Relaxed structures: R-3m Ba3Nb2O8(0001) on 4H SiC(0001)A

1 cell of Ba3Nb2O8(0001) on 4 of SiC(0001)A, with [11-20] along [11-20]; the film is strained by +2.4% and +2.4% in the plane and −1.5% along its normal. The learned potential PET-MAD placed the film on the substrate, for up to three pairs of terminations. DFT then relaxed up to 6 Å on each side of the interface, with the rest of the substrate held and the rest of the film rigid, and the same atoms of each slab alone.

The interface (9 Ba, 40 C, 6 Nb, 24 O and 40 Si atoms), relaxed in r2SCAN+rVV10:
119
Lattice="6.1479 0 0 -3.074 5.3243 0 0 0 60.48" pbc="T T F"
Si 3.072 1.773 7.773
C 1.629 0.942 8.701
C 4.512 0.941 8.699
C 3.071 3.441 8.696
C -0.004 3.549 8.834
Si 3.071 5.324 9.045
Si -1.455 2.71 9.393
Si 1.448 2.712 9.392
Si -0.003 5.225 9.393
C 3.073 5.324 11.1
C 3.073 0.009 11.272
C 1.545 2.656 11.27
C 4.6 2.656 11.27
Si -0.001 1.761 11.837
Si -1.55 4.443 11.837
Si 1.548 4.443 11.838
Si 3.073 1.773 11.871
C 0 1.775 13.74
C 3.074 1.775 13.74
C -1.537 4.437 13.74
C 1.537 4.437 13.74
Si 0 0 14.363
Si 3.074 0 14.363
Si -1.537 2.662 14.363
Si 1.537 2.662 14.363
C 0 0 16.249
C 3.074 0 16.249
C -1.537 2.662 16.249
C 1.537 2.662 16.249
Si 1.537 0.887 16.879
Si 4.611 0.887 16.879
Si 0 3.549 16.879
Si 3.074 3.549 16.879
C 1.537 0.887 18.771
C 4.611 0.887 18.771
C 0 3.549 18.771
C 3.074 3.549 18.771
Si 0 0 19.395
Si 3.074 0 19.395
Si -1.537 2.662 19.395
Si 1.537 2.662 19.395
C 0 0 21.28
C 3.074 0 21.28
C -1.537 2.662 21.28
C 1.537 2.662 21.28
Si 0 1.775 21.911
Si 3.074 1.775 21.911
Si -1.537 4.437 21.911
Si 1.537 4.437 21.911
C 0 1.775 23.803
C 3.074 1.775 23.803
C -1.537 4.437 23.803
C 1.537 4.437 23.803
Si 0 0 24.426
Si 3.074 0 24.426
Si -1.537 2.662 24.426
Si 1.537 2.662 24.426
C 0 0 26.312
C 3.074 0 26.312
C -1.537 2.662 26.312
C 1.537 2.662 26.312
Si 1.538 0.887 26.945
Si 4.611 0.887 26.943
Si 0.001 3.55 26.943
Si 3.074 3.55 26.944
C 1.54 0.886 28.808
C 4.612 0.889 28.845
C -0.001 3.547 28.844
C 3.076 3.549 28.846
Si -1.536 2.662 29.435
Si 1.537 2.664 29.477
Si 0.006 5.321 29.478
Si 3.072 5.324 29.477
C 0.037 0.021 31.325
C 3.055 0.011 31.328
C 1.537 2.62 31.325
C -1.537 2.663 31.431
Si 0.069 1.735 31.795
Si 3.003 1.727 31.787
Si -1.531 4.523 31.787
Ba 1.546 4.432 33.196
O 3.046 1.766 33.646
O -1.543 4.465 33.647
O 0.003 1.774 33.691
Nb 4.586 2.676 34.238
O 1.19 4.639 35.729
Ba 1.611 0.849 35.899
O 4.423 2.765 36.047
Nb 1.409 4.514 37.519
O 6.044 0.019 38.079
O 2.99 0.112 38.083
O 1.36 2.747 38.076
Ba 4.491 2.737 38.793
Ba 1.417 0.962 40.12
O 4.554 0.948 40.831
O 2.907 3.568 40.833
O -0.145 3.687 40.838
Nb 1.416 4.51 41.425
O 1.412 0.966 42.667
Ba 4.49 2.733 42.963
O 1.417 4.515 43.257
Nb 1.415 0.961 44.5
O 2.97 1.794 45.092
O -0.084 1.887 45.095
O -1.714 4.522 45.088
Ba 1.417 4.512 45.805
Ba 4.491 2.737 47.133
O 2.907 0.019 47.845
O 1.48 2.722 47.843
O 6.003 0.138 47.85
Nb 1.416 0.961 48.422
O 4.478 2.727 49.648
Ba 1.418 4.514 50.075
O 1.417 0.959 50.259
Nb 4.489 2.738 51.487
O 4.017 1.05 52.089
O 0.044 3.171 52.077
O 3.267 3.997 52.084
Ba 1.415 0.961 52.668

The strained slab of R-3m Ba3Nb2O8(0001) alone (9 Ba, 6 Nb and 24 O atoms), relaxed in r2SCAN+rVV10:
39
Lattice="6.1479 0 0 -3.074 5.3243 0 0 0 33.6" pbc="T T F"
Ba 1.519 4.466 7.112
O -1.119 4.33 7.48
O 2.862 2.257 7.723
O -0.361 1.408 7.809
Nb 4.566 2.727 8.277
O 1.333 4.604 9.506
Ba 1.527 0.766 9.706
O -1.631 3.076 10.086
Nb 1.441 4.49 11.336
O 6.073 0.002 11.91
O 3.019 0.095 11.914
O 1.389 2.73 11.907
Ba 4.52 2.72 12.624
Ba 1.446 0.945 13.951
O 4.583 0.93 14.662
O 2.936 3.551 14.664
O -0.116 3.67 14.669
Nb 1.445 4.493 15.256
O 1.441 0.949 16.499
Ba 4.52 2.716 16.794
O 1.446 4.497 17.088
Nb 1.445 0.944 18.331
O 2.999 1.777 18.923
O -0.055 1.869 18.926
O -1.685 4.505 18.919
Ba 1.446 4.495 19.637
Ba 4.52 2.72 20.964
O 2.936 0.002 21.676
O 6.032 0.12 21.681
O 1.509 2.705 21.674
Nb 1.445 0.944 22.253
O 4.507 2.71 23.479
Ba 1.447 4.497 23.906
O 1.446 0.942 24.09
Nb 4.518 2.721 25.318
O 4.046 1.033 25.92
O 0.073 3.154 25.908
O 3.296 3.98 25.916
Ba 1.444 0.944 26.499
